Relaxed point defects in InAl4Sb5 (Imm2)

Each is one defect in a periodic cell, named by the atoms that it adds and removes. Nearby atoms may have rearranged, and its site needn't be the most stable one. Unless it was free, the lattice is the bulk crystal's, which may come from another functional.

One Sb vacancy (Al20In5Sb24, charge +3), relaxed in r2SCAN+rVV10:
49
Lattice="-8.803 0 6.2303 2.2007 11.0107 3.1152 -4.4015 0 -12.4606" pbc="T T T"
Sb -4.425 2.377 -10.818
Al -6.606 2.24 -9.291
Sb -6.599 4.402 -7.758
Sb -2.22 8.616 -7.704
In -4.372 0.007 -6.279
Al -4.399 4.472 -6.257
In -8.849 0.012 -6.222
Al -8.775 4.456 -6.218
Al -4.402 8.759 -6.181
Sb -4.428 11.002 -4.797
Sb -4.446 2.302 -4.671
Sb -8.808 2.322 -4.644
Sb -8.773 6.593 -4.63
Sb -4.41 6.589 -4.646
Al -2.202 2.714 -3.408
Al -10.979 2.29 -3.116
Al -6.62 2.303 -3.125
Al -10.954 6.535 -3.121
Al -6.586 6.577 -3.106
Al -2.209 6.572 -3.146
In -10.658 11.003 -2.825
Sb -11.004 0 -1.77
Sb -6.549 0.006 -1.787
Sb -10.997 4.406 -1.521
Sb -6.614 4.42 -1.541
Sb -2.206 4.452 -1.467
Sb -6.608 8.704 -1.529
Sb -2.248 8.718 -1.548
Al 0.01 8.311 -0.299
In -8.81 0.022 -0.08
Al -8.798 4.478 -0.016
Al -4.452 4.467 -0.014
Al 0.042 4.451 -0.018
Al -8.78 8.724 0.001
Al -4.427 8.722 -0.007
Sb -8.753 2.306 1.561
Sb -4.377 2.379 1.632
Sb -8.798 6.596 1.596
Sb -4.416 6.601 1.581
Sb 0.013 6.576 1.644
Al -6.602 2.32 3.134
Al -2.238 6.527 3.099
Al -6.603 6.559 3.105
In -2.545 11.007 3.401
Sb -6.649 0.007 4.447
Sb -6.567 4.438 4.719
Sb -2.172 8.618 4.742
Sb -6.547 8.737 4.67
Al -4.401 8.707 6.248

One Sb vacancy (Al20In5Sb24, charge -3), relaxed in r2SCAN+rVV10:
49
Lattice="-8.803 0 6.2303 2.2007 11.0107 3.1152 -4.4015 0 -12.4606" pbc="T T T"
Sb -4.364 2.412 -10.868
Al -6.599 2.269 -9.4
Sb -2.278 8.928 -7.898
Sb -6.569 4.364 -7.722
In -8.901 0.014 -6.279
Al -4.4 8.712 -6.266
Al -8.806 4.47 -6.221
Al -4.358 4.35 -6.138
Sb -4.442 10.997 -4.86
Sb -8.762 2.312 -4.61
Sb -8.844 6.635 -4.633
Sb -4.37 6.569 -4.611
Sb -4.224 2.199 -4.493
Al -6.522 2.176 -3.106
Al -10.993 2.284 -3.105
Al -6.617 6.551 -3.108
Al -11.091 6.677 -3.11
In -2.258 10.974 -3.105
Al -2.171 6.424 -3.048
Al -1.963 1.456 -2.898
Sb -10.981 0.02 -1.675
Sb -2.154 4.137 -1.573
Sb -6.57 4.37 -1.528
Sb -11.007 4.463 -1.528
Sb -2.189 8.635 -1.498
Sb -6.64 8.701 -1.516
In -0.686 0.39 -0.4
Al -8.915 8.819 -0.07
Al -4.333 4.369 0.02
Al -8.79 4.458 0.011
Al -0.015 4.59 0.026
Al -4.408 8.756 -0.015
Al -0.248 9.564 0.23
Sb -4.332 2.1 1.444
Sb -0.038 6.912 1.504
Sb -4.192 10.957 1.479
Sb -8.794 2.306 1.603
Sb -8.818 6.649 1.57
Sb -4.395 6.585 1.607
In -1.506 10.672 2.72
Al -6.517 2.207 3.028
In -6.475 10.996 3.101
Al -6.622 6.649 3.17
Al -2.156 6.569 3.156
Sb -6.805 0.049 4.589
Sb -6.599 4.406 4.67
Sb -2.251 8.702 4.752
Sb -6.768 8.788 4.844
Al -4.473 8.829 6.24

One Sb vacancy (Al20In5Sb24, charge -1), relaxed in r2SCAN+rVV10:
49
Lattice="-8.803 0 6.2303 2.2007 11.0107 3.1152 -4.4015 0 -12.4606" pbc="T T T"
Sb -4.426 2.438 -10.849
Al -6.614 2.33 -9.309
Sb -6.716 0.002 -7.967
Sb -6.572 4.468 -7.722
Sb -2.224 8.764 -7.738
In -9 0.008 -6.264
Al -4.356 4.428 -6.199
Al -8.797 4.484 -6.204
Al -4.399 8.699 -6.191
Sb -4.35 2.22 -4.657
Sb -8.782 2.308 -4.622
Sb -4.38 6.557 -4.572
Sb -8.804 6.66 -4.637
Al -2.213 1.435 -3.174
Al -11.06 6.664 -3.155
In -2.269 10.931 -3.183
Al -6.536 2.191 -3.132
Al -11.015 2.261 -3.133
Al -2.162 6.34 -3.067
Al -6.612 6.546 -3.067
Sb -10.926 0.015 -1.679
Sb -2.195 4.016 -1.592
Sb -11.02 4.45 -1.588
Sb -2.151 8.601 -1.561
Sb -6.601 4.346 -1.519
Sb -6.58 8.713 -1.493
In -8.537 0.005 -0.094
Al -0.017 9.457 -0.104
In -3.693 0.04 0.023
In -0.688 0.102 0.016
Al -8.835 4.429 -0.018
Al -4.361 4.393 -0.003
Al -0.063 4.606 -0.001
Al -8.811 8.786 -0.006
Al -4.321 8.781 -0.018
Sb -0.014 6.983 1.473
Sb -3.967 10.993 1.458
Sb -8.862 2.252 1.58
Sb -8.809 6.585 1.567
Sb -4.375 6.604 1.564
Sb -4.426 2.294 1.652
Al -6.681 2.226 3.132
Al -6.599 6.559 3.102
Al -2.151 6.641 3.107
Sb -6.983 0.018 4.619
Sb -6.616 4.42 4.721
Sb -6.614 8.745 4.67
Sb -2.184 8.754 4.743
Al -4.447 8.837 6.225

One Sb vacancy (Al20In5Sb24, charge -2, atomic moments summing to 0.5 μB), relaxed in r2SCAN+rVV10:
49
Lattice="-8.803 0 6.2303 2.2007 11.0107 3.1152 -4.4015 0 -12.4606" pbc="T T T"
Sb -4.396 2.436 -10.862
Al -6.606 2.297 -9.358
Sb -2.252 8.877 -7.84
Sb -6.57 4.408 -7.717
In -8.937 0.007 -6.272
Al -4.354 4.377 -6.161
Al -8.804 4.476 -6.211
Al -4.391 8.712 -6.238
Sb -4.467 11.006 -4.855
Sb -8.772 2.309 -4.617
Sb -8.822 6.649 -4.636
Sb -4.375 6.563 -4.6
Sb -4.265 2.203 -4.545
Al -6.53 2.186 -3.12
Al -11.006 2.276 -3.12
Al -2.171 6.379 -3.061
Al -6.613 6.547 -3.088
Al -11.073 6.682 -3.13
In -2.257 10.958 -3.134
Al -2.077 1.413 -2.979
Sb -10.955 0.019 -1.677
Sb -2.175 4.075 -1.579
Sb -11.016 4.462 -1.557
Sb -6.587 4.357 -1.517
Sb -2.177 8.612 -1.532
Sb -6.614 8.702 -1.502
In -0.688 0.278 -0.245
Al -8.818 4.435 0.002
Al -4.347 4.381 0.013
Al -0.041 4.608 0.013
Al -8.873 8.806 -0.043
Al -4.369 8.757 -0.016
Al -0.137 9.497 0.063
Sb -4.377 2.189 1.542
Sb -0.03 6.952 1.495
Sb -4.098 10.969 1.46
Sb -8.836 2.27 1.609
Sb -8.821 6.615 1.566
Sb -4.387 6.59 1.594
In -1.503 10.879 2.904
Al -6.594 2.222 3.075
Al -6.617 6.605 3.136
Al -2.154 6.6 3.137
In -6.415 11.003 3.067
Sb -6.87 0.036 4.592
Sb -6.608 4.415 4.695
Sb -2.213 8.73 4.741
Sb -6.701 8.762 4.763
Al -4.457 8.831 6.225

One Sb vacancy (Al20In5Sb24, charge -4, atomic moments summing to 0.4 μB), relaxed in r2SCAN+rVV10:
49
Lattice="-8.803 0 6.2303 2.2007 11.0107 3.1152 -4.4015 0 -12.4606" pbc="T T T"
Sb -4.384 2.311 -10.932
Al -6.597 2.273 -9.42
Sb -2.24 8.87 -7.876
Sb -6.578 4.383 -7.746
In -8.876 0.004 -6.287
Al -4.401 8.727 -6.29
Al -4.377 4.378 -6.152
Al -8.812 4.465 -6.234
Sb -4.421 11.006 -4.861
Sb -8.788 2.312 -4.624
Sb -8.829 6.633 -4.648
Sb -4.367 6.598 -4.614
Sb -4.259 2.246 -4.505
Al -6.555 2.191 -3.121
Al -11.034 2.259 -3.127
Al -6.614 6.543 -3.11
Al -11.071 6.631 -3.1
In -2.252 10.991 -3.079
Al -2.175 6.492 -3.016
Al -2.104 1.455 -2.774
Sb -10.997 0.003 -1.677
Sb -2.163 4.194 -1.58
Sb -11.002 4.422 -1.524
Sb -6.582 4.37 -1.517
Sb -6.623 8.694 -1.516
Sb -2.119 8.681 -1.438
In -0.678 0.199 -0.498
In -8.715 0 0.014
Al -8.796 4.414 0.045
Al -4.33 4.398 0.019
Al -0.034 4.552 0.05
Al -8.889 8.781 -0.045
Al -4.387 8.777 -0.016
Al -0.104 9.573 0.332
Sb -4.364 2.151 1.469
Sb -0.013 6.85 1.517
Sb -4.268 10.983 1.469
Sb -8.809 6.624 1.592
Sb -4.385 6.602 1.597
Sb -8.865 2.288 1.672
In -1.531 10.861 2.604
Al -6.549 2.215 3.04
Al -2.145 6.594 3.147
Al -6.599 6.634 3.171
Sb -6.756 0.027 4.572
Sb -6.619 4.398 4.682
Sb -2.216 8.774 4.674
Sb -6.727 8.758 4.83
Al -4.413 8.823 6.198

One Al vacancy (Al19In5Sb25, charge -3), relaxed in r2SCAN+rVV10:
49
Lattice="-8.803 0 6.2303 2.2007 11.0107 3.1152 -4.4015 0 -12.4606" pbc="T T T"
Sb -4.427 2.283 -10.854
Al -6.6 2.186 -9.231
Sb -6.571 4.43 -7.767
Sb -2.423 8.663 -7.573
In -8.675 0.024 -6.343
In -4.568 0.022 -6.33
Al -8.768 4.473 -6.219
Al -4.402 4.549 -6.141
Sb -4.414 10.753 -5.075
Sb -4.396 6.823 -4.781
Sb -4.4 2.312 -4.657
Sb -8.813 2.307 -4.643
Sb -8.771 6.629 -4.645
Al -2.308 6.534 -3.167
Al -6.491 6.552 -3.17
Al -2.218 2.227 -3.1
Al -11.018 2.253 -3.108
Al -6.598 2.266 -3.125
Al -10.953 6.665 -3.06
In -10.976 10.877 -3.041
Sb -6.587 0 -1.709
Sb -6.593 8.705 -1.562
Sb -2.199 8.694 -1.563
Sb -11.027 4.42 -1.531
Sb -6.612 4.41 -1.523
Sb -2.185 4.395 -1.52
Al -8.866 8.748 -0.131
Al -4.401 4.431 0.015
Al 0.007 4.445 0.043
Al -8.824 4.46 0.005
Al -4.403 8.755 -0.034
Al -0.019 8.753 0.001
Sb -8.85 10.977 1.39
Sb -0.007 10.994 1.451
Sb -8.81 2.309 1.603
Sb -4.372 2.293 1.608
Sb -8.833 6.632 1.576
Sb -4.389 6.608 1.588
Sb 0.008 6.612 1.625
Al -6.587 2.233 3.116
Al -6.62 6.563 3.101
In -6.632 10.997 3.089
Al -2.213 6.678 3.196
In -2.222 10.878 3.21
Sb -6.595 4.399 4.708
Sb -6.596 8.685 4.726
Sb -1.938 8.678 4.914
Al -4.295 8.751 6.138
Sb -4.405 10.984 7.635

One Al vacancy (Al19In5Sb25, charge -2, atomic moments summing to 0.5 μB), loosely relaxed in r2SCAN+rVV10:
49
Lattice="-8.803 0 6.2303 2.2007 11.0107 3.1152 -4.4015 0 -12.4606" pbc="T T T"
Sb -4.425 2.287 -10.873
Al -6.593 2.157 -9.271
Sb -6.601 4.389 -7.782
Sb -2.412 8.647 -7.571
In -8.699 0.022 -6.322
In -4.545 0.064 -6.316
Al -8.781 4.455 -6.214
Al -4.4 4.517 -6.246
Sb -4.41 10.737 -5.019
Sb -8.799 6.622 -4.651
Sb -4.407 6.723 -4.741
Sb -8.79 2.301 -4.63
Sb -4.399 2.36 -4.639
Al -6.56 6.594 -3.151
Al -2.245 6.608 -3.159
Al -11.014 2.249 -3.13
Al -6.587 2.263 -3.105
Al -2.206 2.251 -3.111
Al -10.977 6.656 -3.08
In -10.987 10.881 -3.045
Sb -10.997 4.416 -1.555
Sb -6.581 4.42 -1.524
Sb -2.212 4.423 -1.547
Sb -6.604 8.727 -1.535
Sb -2.199 8.742 -1.543
Al -8.868 8.762 -0.106
Al -4.389 4.431 0.029
Al -8.808 4.467 -0.004
Al -0.01 4.46 0.015
Al -4.406 8.756 -0.02
Al -0.001 8.762 -0.008
Sb -8.843 10.998 1.394
Sb -4.367 10.998 1.431
Sb -0.002 11 1.442
Sb -8.802 2.31 1.592
Sb -4.386 2.267 1.62
Sb -8.804 6.633 1.566
Sb -4.395 6.606 1.597
Sb -0.003 6.614 1.603
Al -6.604 2.231 3.131
Al -6.615 6.563 3.113
In -6.63 11.003 3.084
Al -2.212 6.643 3.173
In -2.194 10.869 3.213
Sb -6.6 4.398 4.711
Sb -6.588 8.695 4.713
Sb -1.961 8.626 4.921
Al -4.316 8.748 6.149
Sb -4.411 10.976 7.65

One In vacancy (Al20In4Sb25, charge -3), relaxed in r2SCAN+rVV10:
49
Lattice="-8.803 0 6.2303 2.2007 11.0107 3.1152 -4.4015 0 -12.4606" pbc="T T T"
Sb -4.4 2.069 -11.067
Al -6.49 2.264 -9.431
Sb -6.643 0.002 -7.97
Sb -2.191 8.945 -7.932
Sb -6.583 4.386 -7.764
In -8.964 0.011 -6.375
In -4.435 0 -6.256
Al -4.29 8.759 -6.312
Al -8.799 4.453 -6.223
Al -4.382 4.451 -6.21
Sb -8.811 6.628 -4.652
Sb -8.829 2.291 -4.649
Sb -4.38 2.302 -4.605
Sb -4.38 6.63 -4.646
Al -11.118 2.274 -3.203
Al -6.622 2.24 -3.134
Al -2.189 6.547 -3.083
Al -6.604 6.584 -3.119
Al -2.186 2.135 -3.036
Al -11.002 6.657 -3.034
Sb -11.015 0.002 -1.745
Sb -11.012 4.405 -1.559
Sb -6.598 4.403 -1.536
Sb -2.183 4.377 -1.512
Sb -6.625 8.731 -1.534
Sb -2.177 8.704 -1.493
In -4.222 0.005 -0.1
Al -8.907 8.743 -0.077
Al -8.82 4.435 -0.005
Al -4.394 4.424 0.023
Al -4.417 8.767 -0.018
Al 0.008 4.384 0.097
Al 0.015 8.867 0.078
Sb -4.364 11.008 1.43
Sb -8.802 2.316 1.611
Sb -4.397 2.282 1.617
Sb -8.803 6.609 1.574
Sb -4.393 6.607 1.591
Sb 0.018 6.621 1.587
Sb 0.404 11.005 1.617
Al -6.605 6.547 3.132
Al -2.175 6.586 3.145
In -6.618 11.004 3.116
Al -6.592 2.133 3.169
Sb -6.609 4.374 4.702
Sb -6.599 8.68 4.731
Sb -2.186 8.731 4.728
Al -4.384 8.882 6.281
Sb -4.803 11.009 7.827

One In vacancy (Al20In4Sb25, charge -2, atomic moments summing to 0.5 μB), relaxed in r2SCAN+rVV10:
49
Lattice="-8.803 0 6.2303 2.2007 11.0107 3.1152 -4.4015 0 -12.4606" pbc="T T T"
Sb -4.35 2.068 -11.059
Al -6.476 2.237 -9.433
Sb -2.214 8.965 -7.922
Sb -6.566 4.378 -7.764
In -9.007 0.021 -6.298
In -4.456 0.002 -6.261
Al -4.305 8.735 -6.287
Al -8.789 4.444 -6.234
Al -4.374 4.443 -6.198
Sb -4.496 11.003 -4.847
Sb -8.818 2.309 -4.621
Sb -4.365 2.289 -4.601
Sb -8.822 6.611 -4.631
Sb -4.383 6.616 -4.63
Al -11.095 2.292 -3.172
Al -6.596 2.24 -3.124
Al -2.153 2.156 -3.059
Al -2.186 6.537 -3.081
Al -6.603 6.586 -3.114
Al -11.023 6.667 -3.029
Sb -11.015 0.014 -1.734
Sb -11.015 4.426 -1.549
Sb -6.593 4.405 -1.539
Sb -2.175 4.369 -1.506
Sb -6.641 8.721 -1.513
Sb -2.188 8.701 -1.505
Al -8.927 8.76 -0.066
Al -4.391 4.424 0.015
Al -8.815 4.46 -0.022
Al -4.415 8.771 -0.019
Al 0.007 8.834 0.048
Al 0.01 4.381 0.096
Sb -4.307 11.004 1.439
Sb -8.8 2.331 1.572
Sb -4.377 2.282 1.622
Sb -8.815 6.617 1.567
Sb -4.394 6.606 1.581
Sb 0.004 6.62 1.599
Sb 0.46 10.991 1.561
Al -6.616 2.205 3.131
Al -6.61 6.546 3.099
Al -2.193 6.577 3.146
In -6.595 11.007 3.101
In -1.972 10.995 3.064
Sb -7.01 0.024 4.634
Sb -6.609 4.402 4.707
Sb -6.622 8.673 4.697
Sb -2.204 8.721 4.764
Al -4.455 8.812 6.268

One interstitial Sb atom (Al20In5Sb26, charge +1), relaxed in r2SCAN+rVV10:
51
Lattice="-8.803 0 6.2303 2.2007 11.0107 3.1152 -4.4015 0 -12.4606" pbc="T T T"
Sb -4.31 2.502 -10.528
Al -6.613 2.307 -9.154
Sb -3.257 11.001 -8.019
Sb -6.685 4.494 -7.692
Sb -2.122 8.499 -7.387
Al -4.46 4.513 -6.264
Al -8.81 4.495 -6.097
In -8.833 0.022 -6.013
Al -4.41 8.688 -6.003
Sb -4.457 2.395 -4.696
Sb -4.464 11.009 -4.67
Sb -8.785 6.67 -4.56
Sb -8.769 2.365 -4.502
Sb -4.461 6.507 -4.525
Al -2.233 2.348 -3.267
Al -2.206 6.452 -3.121
Al -10.997 6.624 -3.078
Al -6.545 2.258 -3.045
Al -6.625 6.534 -2.992
In -2.228 10.989 -3.004
Al -10.872 2.3 -2.902
Sb -11.005 0.019 -1.569
Sb -2.259 8.571 -1.568
Sb -2.15 4.333 -1.502
Sb -6.577 4.382 -1.445
Sb -10.969 4.51 -1.427
Sb -6.586 8.673 -1.414
Al -0.023 8.591 -0.151
Al 0.048 4.385 0.016
Al -4.342 4.491 0.012
In -4.307 0.001 0.083
Al -8.756 4.49 0.077
Al -4.368 8.768 0.052
Al -8.669 8.759 0.208
Sb -0.445 10.974 0.903
Sb -4.352 11.009 1.472
Sb -8.748 2.329 1.617
Sb -4.271 2.373 1.595
Sb -4.378 6.618 1.612
Sb 0.028 6.572 1.598
Sb -8.734 6.576 1.714
Al -6.488 2.329 3.045
Al -2.182 6.557 3.106
Al -6.526 6.52 3.201
In -6.558 11.009 3.169
Sb -6.311 0.024 4.357
Sb -2.072 8.646 4.737
Sb -6.526 8.675 4.742
Sb -6.54 4.36 4.766
In -8.913 0.023 5.027
Al -4.291 8.712 6.19

One interstitial Sb atom (Al20In5Sb26, charge +3), relaxed in r2SCAN+rVV10:
51
Lattice="-8.803 0 6.2303 2.2007 11.0107 3.1152 -4.4015 0 -12.4606" pbc="T T T"
Sb -4.41 2.303 -10.857
Al -6.591 2.268 -9.346
Sb -6.604 0 -7.969
Sb -2.332 8.706 -7.876
Sb -6.594 4.422 -7.795
In -8.821 0.073 -6.28
Al -4.418 4.473 -6.261
In -4.45 0.023 -6.225
Al -8.741 4.499 -6.223
Al -4.408 8.75 -6.218
Sb -8.778 2.345 -4.672
Sb -4.398 2.337 -4.67
Sb -8.816 6.638 -4.651
Sb -4.402 6.606 -4.659
Al -6.605 2.247 -3.181
Al -10.965 2.314 -3.195
Al -11.02 6.528 -3.154
Al -6.606 6.499 -3.154
Al -2.27 2.294 -3.091
Al -2.226 6.52 -3.142
Sb -11.013 0.049 -1.724
Sb -6.539 0.001 -1.71
Sb -2.26 0.014 -1.748
Sb -6.594 4.36 -1.57
Sb -6.604 8.706 -1.598
Sb -2.09 8.678 -1.624
Sb -11.018 4.401 -1.544
Sb -2.211 4.418 -1.511
Al -8.984 8.77 -0.168
In -0.051 0.054 -0.053
Al -8.79 4.483 -0.1
Al -4.241 8.728 -0.139
Al -4.426 4.446 -0.038
Al -0.026 4.433 0.022
Al -0.001 8.768 -0.002
In -8.782 0.338 0.226
Sb -8.825 6.607 1.539
Sb 0.001 6.608 1.544
Sb -6.619 8.957 1.529
Sb -4.386 2.353 1.602
Sb -4.392 6.585 1.589
Sb -8.781 2.585 1.771
Al -2.161 6.58 3.105
Al -6.526 2.273 3.162
Al -6.615 6.428 3.184
In -2.148 11.008 3.213
Sb -6.581 8.72 4.705
Sb -2.174 8.672 4.717
Sb -6.583 4.356 4.802
Al -4.34 8.768 6.215
Sb -4.437 11.007 7.611

One interstitial Sb atom (Al20In5Sb26, charge -1), relaxed in r2SCAN+rVV10:
51
Lattice="-8.803 0 6.2303 2.2007 11.0107 3.1152 -4.4015 0 -12.4606" pbc="T T T"
Sb -4.385 2.303 -10.958
Al -6.535 2.301 -9.392
Sb -6.504 0.044 -8.006
Sb -6.523 4.411 -7.759
Sb -2.132 8.791 -7.839
In -8.704 0.045 -6.316
Al -8.698 4.443 -6.173
Al -4.312 4.483 -6.248
Al -4.285 8.764 -6.231
Sb -1.356 6.591 -5.196
Sb -4.333 2.332 -4.696
Sb -8.811 6.639 -4.659
Sb -8.726 2.291 -4.635
Sb -4.59 6.617 -4.618
Al -11.004 2.177 -3.231
Al -6.514 2.228 -3.181
Al -2.189 2.332 -3.144
Al -10.955 6.565 -3.093
Al -6.711 6.571 -3.056
In -2.142 11.007 -3.139
Al -2.487 6.549 -2.896
Sb -2.259 0.053 -1.799
Sb -6.582 0.021 -1.701
Sb -10.972 4.299 -1.65
Sb -6.587 4.335 -1.579
Sb -6.555 8.789 -1.575
Sb -2.194 8.743 -1.467
Sb -2.204 4.371 -1.43
In -0.054 0.023 -0.143
In -4.386 0.024 0.012
In -8.781 0.103 0.008
Al -8.79 4.482 -0.02
Al 0.049 4.492 0.022
Al -8.731 8.719 0.001
Al 0.034 8.783 -0.007
Al -4.434 4.496 0.06
Al -4.402 8.755 0.054
Sb -7.328 6.595 1.119
Sb -8.752 10.977 1.379
Sb -4.375 2.342 1.611
Sb -8.772 2.413 1.629
Sb 0.102 6.649 1.584
Sb -4.144 6.63 1.684
Al -6.559 2.315 3.115
Al -1.994 6.59 3.185
Al -6.24 6.613 3.424
Sb -6.546 0.075 4.513
Sb -2.105 8.731 4.743
Sb -6.509 4.379 4.802
Sb -6.513 8.835 4.799
Al -4.303 8.829 6.274

One interstitial Sb atom (Al20In5Sb26, charge -3), loosely relaxed in r2SCAN+rVV10:
51
Lattice="-8.803 0 6.2303 2.2007 11.0107 3.1152 -4.4015 0 -12.4606" pbc="T T T"
Sb -4.447 2.321 -10.916
Al -6.615 2.284 -9.345
Sb -6.815 0.051 -7.951
Sb -2.31 4.459 -7.782
Sb -2.386 8.735 -7.754
Sb -6.601 4.382 -7.704
In -4.405 0.002 -6.494
Al -8.938 4.444 -6.359
Al -4.531 8.789 -6.202
Al -4.441 4.479 -6.129
Sb -8.924 6.558 -4.766
Sb -4.49 2.243 -4.683
Sb -8.891 2.356 -4.739
Sb -4.503 6.663 -4.567
Al -11.029 2.338 -3.191
Al -6.729 2.268 -3.16
Al -11.072 6.615 -3.15
Al -2.312 2.246 -3.148
Al -2.288 6.531 -3.075
Al -6.752 6.691 -3.081
Sb -7.687 9.233 -2.683
In -5.431 10.78 -2.059
Sb -10.942 0.018 -1.902
Sb -2.205 0.001 -1.721
Sb -6.523 0.145 -1.564
Sb -6.681 4.394 -1.597
Sb -2.099 8.755 -1.621
Sb -2.313 4.377 -1.519
Sb -6.33 7.719 -0.518
Al -8.825 8.775 -0.211
Al -8.888 4.517 -0.06
Al -4.225 9.148 -0.121
In -8.861 0 -0.048
Al -4.502 4.517 0.016
Al -0.07 4.459 -0.044
Al 0.009 8.773 -0.046
In -4.319 0.038 0.125
Sb -8.969 2.355 1.491
Sb -0.053 6.622 1.541
Sb -4.427 2.405 1.618
Sb -8.955 6.66 1.561
Sb -4.305 6.655 1.622
Al -6.755 2.274 2.966
Al -6.642 6.578 2.994
Al -2.172 6.514 3.176
Sb -6.455 0.115 4.438
Sb -6.731 4.414 4.569
Sb -6.634 8.684 4.644
Sb -2.29 8.661 4.735
In -8.709 0.008 6.111
Al -4.505 8.835 6.229

One interstitial Sb atom (Al20In5Sb26, charge +2, atomic moments summing to 0.5 μB), relaxed in r2SCAN+rVV10:
51
Lattice="-8.803 0 6.2303 2.2007 11.0107 3.1152 -4.4015 0 -12.4606" pbc="T T T"
Sb -4.443 2.343 -10.898
Al -6.607 2.254 -9.358
Sb -6.651 -0.001 -7.96
Sb -6.572 4.373 -7.754
Sb -2.307 8.727 -7.835
In -8.85 0.086 -6.252
In -4.501 0.086 -6.22
Al -8.752 4.485 -6.22
Al -4.398 4.468 -6.225
Al -4.422 8.755 -6.22
Sb -8.799 6.634 -4.651
Sb -8.824 2.356 -4.633
Sb -4.412 2.357 -4.614
Sb -4.397 6.617 -4.649
Al -6.631 2.256 -3.152
Al -11.048 2.374 -3.177
Al -2.239 2.282 -3.096
Al -6.599 6.497 -3.14
Al -10.994 6.57 -3.139
Al -2.211 6.562 -3.136
Sb -2.256 0.009 -1.743
Sb -11.128 0.158 -1.731
Sb -2.188 4.427 -1.55
Sb -6.598 8.702 -1.59
Sb -2.097 8.724 -1.62
Sb -11.012 4.45 -1.528
Sb -6.581 4.368 -1.537
Al -8.786 4.49 -0.071
Al -4.218 8.635 -0.073
Al -8.966 8.872 -0.093
In -0.055 0.053 -0.041
Al -4.371 4.382 -0.039
Al -0.008 4.465 -0.018
Al 0.021 8.771 -0.021
In -8.896 0.32 0.104
Sb -4.382 10.994 1.392
Sb -8.81 6.621 1.546
Sb 0.046 6.616 1.539
Sb -6.601 8.877 1.456
Sb -4.398 2.292 1.584
Sb -4.268 6.469 1.593
Sb -8.78 2.528 1.73
Al -6.541 2.266 3.149
Al -6.527 6.461 3.132
Al -2.089 6.505 3.129
In -2.185 10.955 3.175
Sb -2.18 8.632 4.708
Sb -6.576 8.742 4.672
Sb -6.567 4.375 4.762
Al -4.358 8.766 6.203
Sb -4.446 11.003 7.612

One interstitial Sb atom (Al20In5Sb26, charge -2, atomic moments summing to 0.5 μB), loosely relaxed in r2SCAN+rVV10:
51
Lattice="-8.803 0 6.2303 2.2007 11.0107 3.1152 -4.4015 0 -12.4606" pbc="T T T"
Sb -4.449 2.313 -10.914
Al -6.613 2.294 -9.337
Sb -6.829 0.067 -7.913
Sb -2.393 8.742 -7.773
Sb -6.589 4.396 -7.706
In -4.409 0.027 -6.484
Al -8.914 4.429 -6.361
Al -4.521 8.816 -6.189
Al -4.428 4.483 -6.143
Sb -8.927 6.558 -4.755
Sb -8.886 2.347 -4.721
Sb -4.472 2.26 -4.681
Sb -4.484 6.668 -4.594
Al -11.039 2.31 -3.18
Al -6.709 2.262 -3.172
Al -2.297 2.259 -3.147
Al -11.085 6.606 -3.145
Al -2.286 6.553 -3.075
Al -6.733 6.671 -3.142
Sb -7.716 9.263 -2.747
In -5.488 10.745 -2.022
Sb -2.221 0.018 -1.722
Sb -6.542 0.104 -1.599
Sb -11.107 4.445 -1.562
Sb -6.679 4.398 -1.593
Sb -2.119 8.776 -1.613
Sb -2.293 4.394 -1.528
Sb -6.338 7.702 -0.614
Al -8.845 8.758 -0.237
In -8.868 0.004 -0.051
Al -8.895 4.512 -0.059
Al -4.483 4.532 -0.003
Al -0.064 4.459 -0.035
Al -0.001 8.789 -0.042
In -4.341 0.068 0.11
Al -4.15 8.934 0.066
Sb -8.753 10.997 1.216
Sb -8.956 2.356 1.489
Sb -0.051 6.628 1.533
Sb -4.424 2.43 1.621
Sb -8.959 6.663 1.552
Sb -4.302 6.633 1.672
Al -6.745 2.302 2.965
Al -6.671 6.594 3.008
Al -2.14 6.541 3.2
Sb -6.48 0.12 4.416
Sb -6.717 4.424 4.582
Sb -6.646 8.696 4.646
Sb -2.277 8.697 4.738
In -8.729 0.017 6.1
Al -4.507 8.834 6.216

One interstitial In atom (Al20In6Sb25, charge +3), relaxed in r2SCAN+rVV10:
51
Lattice="-8.803 0 6.2303 2.2007 11.0107 3.1152 -4.4015 0 -12.4606" pbc="T T T"
Sb -4.399 2.415 -10.893
Al -6.689 2.313 -9.352
Sb -6.595 4.414 -7.752
Sb -2.191 8.59 -7.8
Al -8.798 4.483 -6.256
In -2.193 11 -6.291
Al -4.416 4.466 -6.226
Al -4.48 8.692 -6.248
In -8.997 0.007 -6.017
Sb -4.57 11.006 -4.778
Sb -8.768 6.61 -4.653
Sb -4.414 2.341 -4.636
Sb -8.775 2.39 -4.621
Sb -4.4 6.596 -4.635
Al -11.003 6.421 -3.248
Al -2.219 2.237 -3.135
Al -10.937 2.338 -3.09
Al -6.59 2.27 -3.101
Al -6.592 6.525 -3.12
Al -2.204 6.54 -3.129
In -2.214 11.008 -3.029
Sb -10.839 0.015 -1.64
Sb -2.243 4.378 -1.563
Sb -11.006 4.436 -1.48
Sb -6.588 4.401 -1.527
Sb -6.56 8.633 -1.509
Sb -2.197 8.649 -1.524
Al -0.013 4.569 -0.16
In -4.433 0.003 0
Al -8.771 4.479 -0.013
Al -4.405 4.468 -0.005
Al -8.732 8.696 0.01
Al -4.375 8.74 0.012
Al -0.001 8.744 -0.019
In -8.579 0.003 0.206
Sb -4.414 11.007 1.372
Sb -0.058 10.995 1.378
Sb -4.427 2.325 1.554
Sb -8.817 2.376 1.622
Sb -8.8 6.593 1.611
Sb -4.392 6.6 1.577
Sb -0.037 6.587 1.569
Al -6.595 2.295 3.092
Al -2.221 6.536 3.108
Al -6.58 6.57 3.091
Sb -6.535 0.01 4.461
Sb -6.575 4.416 4.676
Sb -2.216 8.679 4.664
Sb -6.588 8.645 4.75
In -8.799 -0.001 6.07
Al -4.374 8.732 6.22
